Relaxed structures from a DFT study of Si on As's site at the Ga core of the 90° Shockley partial in GaAs (F-43m)

They can include metastable forms and reference structures, such as a clean host or a free molecule. Learned potentials proposed many of the starting structures, and made any amorphous part.

The defect in the dipole's cell (As287Ga288Si, charge +1), relaxed in r2SCAN:
576
Lattice="19.6274 -19.6999 0.0151 21.968 19.6999 -0.0305 0 0 16.0337" pbc="T T T"
Ga 24.921 -12.703 0.007
As 10.981 -10.264 0.012
As 24.884 -10.254 0.007
As 17.969 -10.249 0.008
Ga 20.289 -9.437 0.007
Ga 27.182 -9.44 0
As 20.317 -6.977 0.013
As 27.197 -6.991 0.008
Ga 22.636 -6.159 0.01
Ga 29.499 -6.196 0.024
Ga 15.682 -6.129 0.016
As 15.786 -3.665 0.033
As 22.753 -3.697 0.011
As 29.557 -3.74 0.016
Ga 18.156 -2.869 0.026
Ga 25.073 -2.866 0.001
As 3.435 -0.432 0.017
As 18.488 -0.421 0.043
Ga 20.825 0.42 0.011
As 35.455 2.826 -0.003
As 21.135 2.867 0.009
As 14.35 2.986 -0.004
Ga 16.635 3.749 0.012
Ga 23.47 3.704 0.001
As 30.604 6.097 0.025
As 16.706 6.185 0.014
As 23.58 6.157 0.001
Ga 32.943 6.949 -0.009
Ga 19.002 6.99 0.003
Ga 25.911 6.968 0.001
As 12.132 9.426 -0.009
As 19.019 9.436 0.005
As 25.944 9.427 -0.006
Ga 14.429 10.218 0.029
Ga 28.27 10.246 0.003
Ga 21.316 10.26 -0.008
As 21.272 12.714 -0.015
As 28.24 12.709 -0.02
Ga 16.687 13.471 -0.01
Ga 23.574 13.533 -0.024
Ga 30.59 3.613 0.082
As 14.402 12.655 0.071
Ga 31.869 -3.011 0.215
Ga 13.779 0.625 0.318
As 32.433 -0.623 0.72
Ga 11.532 0.597 1.403
As 34.728 -0.613 1.734
As 12.151 -3.519 1.921
Ga 24.316 0.423 1.941
As 10.996 2.979 1.877
Ga 13.218 3.877 1.933
As 16.995 -16.816 2.002
Ga 19.301 -15.987 2.004
As 26.07 -13.551 1.996
As 19.178 -13.535 2.006
Ga 14.475 -12.745 2.01
Ga 21.485 -12.72 2.004
As 14.464 -10.261 2.007
As 21.442 -10.264 2.007
As 28.309 -10.266 1.999
Ga 30.613 -9.5 2.007
Ga 9.814 -9.409 2.016
Ga 16.798 -9.433 2.014
Ga 23.744 -9.442 2.009
As 30.602 -7.075 2.012
As 16.83 -6.962 2.025
As 23.766 -6.989 2.011
As 9.814 -6.924 2.001
Ga 19.168 -6.156 2.02
Ga 26.069 -6.176 2.008
Ga 12.146 -6.019 1.962
As 4.984 -3.711 1.996
As 19.289 -3.693 2.03
As 26.159 -3.72 2.004
Ga 35.104 -3.032 2.006
Ga 7.299 -2.874 2.009
Ga 21.63 -2.864 2.012
Ga 28.463 -2.933 2.016
Ga 14.599 -2.831 2.028
As 28.786 -0.477 1.95
As 6.957 -0.421 2.043
As 21.956 -0.415 2
Ga 4.603 0.409 2.006
Ga 39.286 0.431 1.96
As 4.273 2.863 1.984
As 17.706 2.876 2.022
As 24.633 2.868 1.994
Ga 34.162 3.571 2.002
Ga 6.553 3.696 1.962
Ga 20.019 3.7 2.015
Ga 27.009 3.664 1.999
As 27.086 6.13 1.999
As 34.105 6.07 1.988
As 20.124 6.154 2.009
As 13.278 6.281 2.005
Ga 29.436 6.931 2.035
Ga 8.713 7.001 1.959
Ga 15.586 7.01 2.012
Ga 22.434 6.981 2.004
As 15.585 9.44 2.029
As 22.464 9.437 1.999
As 29.458 9.415 2.007
Ga 17.876 10.253 2.009
Ga 24.778 10.254 1.995
As 17.832 12.697 2.006
As 24.741 12.711 1.984
Ga 20.118 13.528 1.992
Ga 27.057 13.531 1.982
As 20.006 15.98 1.976
Ga 22.287 16.815 1.968
As 21.977 19.274 1.967
Ga 32.887 -6.295 2.118
As 15.106 -0.395 2.109
Ga 17.447 0.424 2.078
As 31.712 2.769 2.135
As 32.851 -3.865 2.24
Ga 31.032 0.396 2.451
Si 10.736 -0.322 3.572
Ga 10.897 -2.706 3.92
As 38.085 -0.427 3.902
Ga 8.288 0.446 3.935
Ga 27.64 0.403 3.905
Ga 35.7 0.417 3.872
Ga 9.92 3.795 3.912
As 20.463 -16.827 4.003
Ga 22.758 -16.003 4.001
As 22.633 -13.553 4.006
As 15.681 -13.542 4.008
Ga 18.005 -12.719 4.008
Ga 24.926 -12.738 3.999
As 10.978 -10.272 4.018
As 17.971 -10.259 4.012
As 24.872 -10.289 4.008
Ga 27.162 -9.48 4.004
Ga 13.297 -9.39 4
Ga 20.291 -9.445 4.011
As 20.322 -6.987 4.015
As 27.155 -7.047 4.011
As 13.307 -6.897 3.98
Ga 29.462 -6.331 4.016
Ga 22.636 -6.161 4.012
Ga 8.61 -6.116 4.007
Ga 15.664 -6.116 4.028
As 29.454 -3.917 4.005
As 36.237 -3.761 4.029
As 8.568 -3.654 3.996
As 22.751 -3.704 4.011
As 15.754 -3.644 4.045
Ga 3.788 -2.895 4.001
Ga 18.14 -2.856 4.031
Ga 25.066 -2.879 4.004
As 3.473 -0.437 3.99
As 25.339 -0.426 3.98
Ga 1.15 0.419 3.981
Ga 20.856 0.421 4.035
As 28.148 2.824 4.026
As 7.696 2.871 3.964
As 21.147 2.869 4.014
As 35.425 2.858 3.99
As 14.292 3.029 3.983
Ga 16.63 3.746 4.021
Ga 23.483 3.696 4.002
Ga 37.765 3.7 3.969
As 9.866 6.226 3.963
As 16.695 6.187 4.024
As 23.587 6.154 4.004
Ga 32.942 6.937 4.002
Ga 12.143 7.04 4.012
Ga 18.999 6.984 4.013
Ga 25.918 6.968 4.001
As 19.017 9.431 4.011
As 25.949 9.43 3.997
As 12.131 9.462 4.017
Ga 14.442 10.208 4.044
Ga 21.315 10.257 4.005
Ga 28.276 10.253 4.003
As 21.272 12.711 3.997
As 28.256 12.722 3.986
Ga 16.689 13.49 4.019
Ga 23.573 13.529 3.989
As 23.457 15.983 3.975
Ga 18.854 16.821 3.974
As 18.493 -0.409 4.099
Ga 14.248 0.624 4.115
Ga 30.572 3.607 4.13
As 30.597 6.091 4.069
As 14.421 12.635 4.082
Ga 31.663 -3.041 4.244
As 31.148 -0.637 4.772
Ga 11.032 0.629 5.713
As 28.844 -0.623 5.765
As 12.146 -3.549 5.939
As 34.778 -0.478 5.919
As 6.992 -0.396 5.913
Ga 39.263 0.423 5.915
As 21.992 19.284 5.943
As 16.975 -16.822 6.005
Ga 19.291 -15.997 6.005
As 19.17 -13.542 6.013
As 26.076 -13.544 6
Ga 14.511 -12.702 6.012
Ga 21.479 -12.728 6.01
As 21.434 -10.272 6.016
As 28.313 -10.258 6.009
As 14.481 -10.233 6.001
Ga 23.736 -9.453 6.009
Ga 30.61 -9.473 6.039
Ga 9.814 -9.415 6.026
Ga 16.813 -9.425 6.014
As 16.844 -6.963 6.015
As 23.752 -7.002 6.017
As 30.601 -7.045 6.044
As 9.811 -6.93 6.014
Ga 19.179 -6.157 6.018
Ga 26.055 -6.205 6.016
Ga 12.144 -6.045 5.989
As 26.119 -3.758 6.017
As 4.999 -3.706 6.005
As 19.302 -3.699 6.018
Ga 28.418 -3.027 5.99
Ga 7.312 -2.856 5.987
Ga 21.641 -2.87 6.017
Ga 35.078 -2.94 6.016
Ga 14.562 -2.797 6.04
As 21.973 -0.422 6.026
Ga 4.637 0.409 5.954
Ga 24.296 0.435 6.003
As 4.287 2.863 5.979
As 17.695 2.884 6.033
As 24.617 2.878 6.014
As 11.002 3.03 5.971
Ga 6.563 3.704 5.971
Ga 20.022 3.696 6.018
Ga 26.975 3.692 6.004
Ga 34.241 3.689 6.032
Ga 13.283 3.824 6.046
As 34.158 6.149 6.005
As 13.279 6.244 6.017
As 20.126 6.154 6.018
As 27.075 6.151 6.013
Ga 8.72 7.005 5.973
Ga 15.583 7.003 6.039
Ga 22.439 6.978 6.01
Ga 29.42 6.959 6.047
As 15.585 9.434 6.049
As 22.469 9.436 6.008
As 29.451 9.433 6.017
Ga 17.881 10.241 6.018
Ga 24.784 10.253 6.003
As 17.843 12.682 6.012
As 24.749 12.713 5.994
Ga 20.122 13.537 6
Ga 27.066 13.534 5.99
As 20.011 15.993 5.983
Ga 22.295 16.825 5.978
Ga 32.897 -6.283 6.097
Ga 17.308 0.443 6.089
As 31.912 2.824 6.149
As 32.864 -3.851 6.174
As 14.846 -0.325 6.25
Ga 32.551 0.443 6.455
As 10.277 -0.409 7.779
Ga 10.844 -2.83 7.922
As 25.494 -0.424 7.946
As 38.233 -0.433 7.949
Ga 27.89 0.416 7.901
Ga 35.935 0.393 7.873
As 20.463 -16.827 8.003
Ga 22.758 -16.006 7.998
As 15.686 -13.53 8.019
As 22.64 -13.549 8.008
Ga 18.008 -12.709 8.02
Ga 24.925 -12.704 7.994
As 10.98 -10.263 8.033
As 24.886 -10.254 8.009
As 17.969 -10.248 8.023
Ga 13.308 -9.412 8.006
Ga 20.289 -9.437 8.021
Ga 27.182 -9.435 8.01
As 20.318 -6.977 8.027
As 27.197 -6.988 8.022
As 13.335 -6.934 7.977
Ga 22.636 -6.158 8.023
Ga 29.5 -6.196 8.041
Ga 8.598 -6.131 8.021
Ga 15.683 -6.133 8.015
As 36.229 -3.786 8.003
As 8.515 -3.671 8.015
As 15.791 -3.669 8.002
As 22.753 -3.697 8.025
As 29.556 -3.739 8.033
Ga 3.821 -2.868 8.015
Ga 18.162 -2.871 8.018
Ga 25.073 -2.866 8.016
As 3.551 -0.407 7.999
As 18.508 -0.423 8.03
Ga 1.176 0.418 7.983
Ga 7.957 0.424 7.994
Ga 20.84 0.424 8.006
As 35.455 2.828 8.013
As 7.66 2.887 7.989
As 21.142 2.872 8.025
As 28.184 2.852 7.985
Ga 23.475 3.707 8.016
Ga 37.768 3.713 7.993
Ga 9.891 3.806 7.997
Ga 16.668 3.778 8.049
As 30.603 6.097 8.045
As 9.852 6.232 7.984
As 16.724 6.208 8.041
As 23.584 6.162 8.019
Ga 32.942 6.95 8.012
Ga 12.145 7.017 8.024
Ga 19.018 7.006 8.027
Ga 25.914 6.973 8.019
As 12.135 9.439 8.019
As 25.948 9.433 8.013
As 19.03 9.45 8.025
Ga 21.327 10.273 8.013
Ga 28.274 10.252 8.021
As 21.285 12.727 8.005
As 28.248 12.718 8.003
Ga 16.69 13.475 8.009
Ga 23.588 13.548 7.999
As 23.482 16.004 7.984
Ga 18.852 16.803 7.989
As 14.388 3.032 8.051
Ga 30.589 3.614 8.101
Ga 14.434 10.225 8.055
As 14.404 12.66 8.091
Ga 31.868 -3.011 8.233
Ga 13.882 0.667 8.381
As 32.429 -0.622 8.738
Ga 11.668 0.633 9.461
As 34.725 -0.611 9.75
As 12.244 -3.585 9.886
As 22 19.28 9.949
As 17 -16.813 10.013
Ga 19.308 -15.986 10.012
As 19.181 -13.533 10.018
As 26.055 -13.507 9.998
Ga 14.476 -12.742 10.025
Ga 21.488 -12.719 10.013
As 14.464 -10.258 10.019
As 21.441 -10.263 10.02
As 28.305 -10.243 10.014
Ga 30.612 -9.491 10.032
Ga 9.817 -9.4 10.04
Ga 16.798 -9.428 10.028
Ga 23.745 -9.444 10.018
As 30.602 -7.067 10.033
As 16.827 -6.956 10.035
As 23.764 -6.989 10.025
As 9.827 -6.909 10.024
Ga 19.166 -6.151 10.031
Ga 26.066 -6.174 10.022
Ga 12.176 -6.067 9.965
As 5.032 -3.674 10.027
As 19.283 -3.688 10.038
As 26.155 -3.717 10.021
Ga 35.103 -3.029 10.022
Ga 21.626 -2.862 10.024
Ga 28.46 -2.932 10.033
Ga 14.677 -2.814 10.012
As 28.781 -0.475 9.969
As 21.95 -0.412 10.012
Ga 4.679 0.417 10.032
Ga 24.312 0.424 9.956
Ga 39.301 0.435 9.959
As 4.254 2.864 9.996
As 17.73 2.876 10.045
As 24.634 2.87 10.01
As 10.987 2.956 9.966
Ga 34.164 3.572 10.019
Ga 20.031 3.705 10.036
Ga 27.009 3.666 10.016
Ga 6.501 3.755 9.968
Ga 13.227 3.85 10.023
As 27.089 6.135 10.017
As 34.107 6.07 10.006
As 20.135 6.159 10.03
As 13.28 6.263 10.04
Ga 8.704 7.03 9.978
Ga 15.585 7.005 10.044
Ga 22.442 6.99 10.024
As 22.475 9.448 10.019
As 29.463 9.424 10.025
Ga 17.876 10.252 10.03
Ga 24.79 10.271 10.015
As 17.834 12.698 10.024
As 24.763 12.731 10.005
Ga 20.12 13.531 10.01
Ga 27.082 13.564 10.008
As 20.01 15.984 9.992
Ga 22.292 16.821 9.982
Ga 32.887 -6.291 10.138
Ga 7.354 -2.802 10.053
As 15.222 -0.404 10.116
As 7.07 -0.34 10.137
Ga 17.505 0.42 10.074
Ga 29.438 6.937 10.054
As 15.586 9.437 10.052
As 31.712 2.769 10.153
As 32.85 -3.862 10.258
Ga 31.029 0.397 10.469
As 11.789 -0.383 11.715
Ga 11.18 -2.772 11.94
As 38.094 -0.424 11.905
Ga 27.633 0.404 11.923
Ga 35.707 0.418 11.884
As 20.451 -16.826 12.018
Ga 22.742 -15.997 12.019
As 15.684 -13.537 12.024
As 22.625 -13.548 12.021
Ga 18.008 -12.715 12.022
Ga 24.914 -12.724 12.019
As 10.983 -10.27 12.036
As 17.97 -10.253 12.028
As 24.866 -10.279 12.025
Ga 27.155 -9.469 12.022
Ga 13.305 -9.393 12.021
Ga 20.291 -9.441 12.027
As 20.317 -6.981 12.032
As 27.152 -7.038 12.029
As 13.32 -6.905 12.006
Ga 29.46 -6.326 12.035
Ga 22.633 -6.162 12.029
Ga 15.673 -6.109 12.045
Ga 8.671 -6.016 12.031
As 29.452 -3.913 12.022
As 36.237 -3.761 12.044
As 22.742 -3.703 12.029
As 8.695 -3.507 12.027
Ga 3.786 -2.883 12.015
Ga 25.059 -2.879 12.022
Ga 18.148 -2.849 12.049
As 3.456 -0.427 11.979
As 25.329 -0.425 11.999
Ga 1.139 0.42 11.977
As 28.147 2.825 12.043
As 14.297 2.874 11.996
As 21.156 2.87 12.035
As 35.43 2.859 12.004
As 7.583 3 11.992
Ga 16.588 3.695 12.038
Ga 23.488 3.702 12.021
Ga 37.769 3.704 11.983
Ga 9.854 3.832 11.971
As 16.687 6.147 12.042
As 23.598 6.163 12.022
As 9.849 6.256 11.973
Ga 32.944 6.938 12.019
Ga 12.138 7.037 12.037
Ga 18.986 6.968 12.031
Ga 25.928 6.984 12.019
As 19.013 9.419 12.028
As 12.129 9.46 12.036
As 25.97 9.453 12.014
Ga 21.311 10.253 12.022
Ga 28.301 10.292 12.021
As 21.272 12.708 12.013
As 28.305 12.776 12.006
Ga 16.688 13.49 12.035
Ga 23.573 13.531 12.005
As 23.457 15.985 11.989
Ga 18.853 16.823 11.987
As 15.767 -3.64 12.066
As 18.509 -0.405 12.123
Ga 14.075 0.399 12.112
Ga 20.86 0.421 12.058
Ga 30.572 3.607 12.147
As 30.599 6.092 12.086
Ga 14.439 10.207 12.063
As 14.421 12.634 12.099
Ga 8.097 0.611 12.237
Ga 31.662 -3.038 12.262
As 31.146 -0.636 12.79
Ga 10.308 0.61 13.341
As 28.842 -0.622 13.782
As 34.785 -0.476 13.933
Ga 39.256 0.422 13.925
As 10.946 2.93 13.931
As 21.979 19.283 13.947
As 16.972 -16.822 14.023
Ga 19.286 -15.995 14.025
As 19.169 -13.54 14.031
As 26.05 -13.509 14.036
Ga 14.514 -12.699 14.032
Ga 21.478 -12.726 14.031
As 21.432 -10.27 14.035
As 14.482 -10.229 14.027
As 28.306 -10.247 14.026
Ga 23.735 -9.455 14.033
Ga 9.817 -9.406 14.038
Ga 16.814 -9.418 14.035
As 16.841 -6.955 14.041
As 23.75 -7.002 14.037
As 9.824 -6.917 14.033
Ga 19.177 -6.151 14.04
Ga 26.053 -6.205 14.037
Ga 12.166 -6.06 14.029
As 26.117 -3.758 14.035
As 4.994 -3.712 14.011
As 19.294 -3.693 14.047
As 12.214 -3.573 14.034
Ga 28.416 -3.026 14.007
Ga 21.635 -2.869 14.04
Ga 35.079 -2.939 14.031
Ga 7.298 -2.827 14
As 6.748 -0.415 14.007
Ga 4.473 0.408 14.021
Ga 24.289 0.435 14.028
As 4.241 2.871 14.011
As 17.695 2.865 14.046
As 24.617 2.878 14.034
Ga 13.23 3.727 13.996
Ga 20.014 3.689 14.034
Ga 26.975 3.694 14.021
Ga 34.245 3.688 14.047
Ga 6.502 3.752 14.021
As 20.123 6.147 14.034
As 34.162 6.149 14.02
As 13.26 6.173 14.019
As 27.077 6.153 14.03
Ga 8.705 7.02 13.988
Ga 15.557 6.969 14.043
Ga 22.435 6.974 14.025
As 22.467 9.431 14.023
As 29.456 9.439 14.032
Ga 17.869 10.226 14.031
Ga 24.782 10.25 14.017
As 17.836 12.671 14.026
As 24.747 12.709 14.007
Ga 20.114 13.53 14.013
Ga 27.062 13.534 14.001
As 20.002 15.987 13.996
Ga 22.283 16.823 13.988
Ga 30.606 -9.469 14.053
As 30.6 -7.042 14.06
Ga 32.896 -6.281 14.112
Ga 14.617 -2.78 14.09
As 21.964 -0.42 14.057
Ga 17.3 0.424 14.121
Ga 29.422 6.964 14.062
As 15.574 9.409 14.062
As 32.865 -3.849 14.189
As 31.915 2.824 14.164
As 14.904 -0.329 14.275
Ga 32.556 0.444 14.47
As 10.198 -0.373 15.629
Ga 10.803 -2.764 15.934
Ga 27.891 0.416 15.918
Ga 35.939 0.391 15.891
Ga 9.866 3.788 15.932
As 20.448 -16.827 16.031
Ga 22.742 -16.001 16.032
As 15.686 -13.531 16.038
As 22.634 -13.545 16.036
Ga 18.008 -12.71 16.039
Ga 13.307 -9.407 16.036
As 13.332 -6.927 16.027
Ga 8.589 -6.136 16.033
As 36.228 -3.789 16.018
As 8.5 -3.68 16.015
Ga 3.791 -2.886 16.019
As 25.495 -0.425 15.964
As 38.237 -0.434 15.968
Ga 1.101 0.412 16.021
Ga 7.896 0.364 15.987
As 7.643 2.851 15.985
As 28.185 2.852 16.001
Ga 37.767 3.711 16.013
As 9.841 6.217 15.981
Ga 12.135 7 16.01
As 23.458 15.988 15.994
Ga 18.851 16.802 16.005
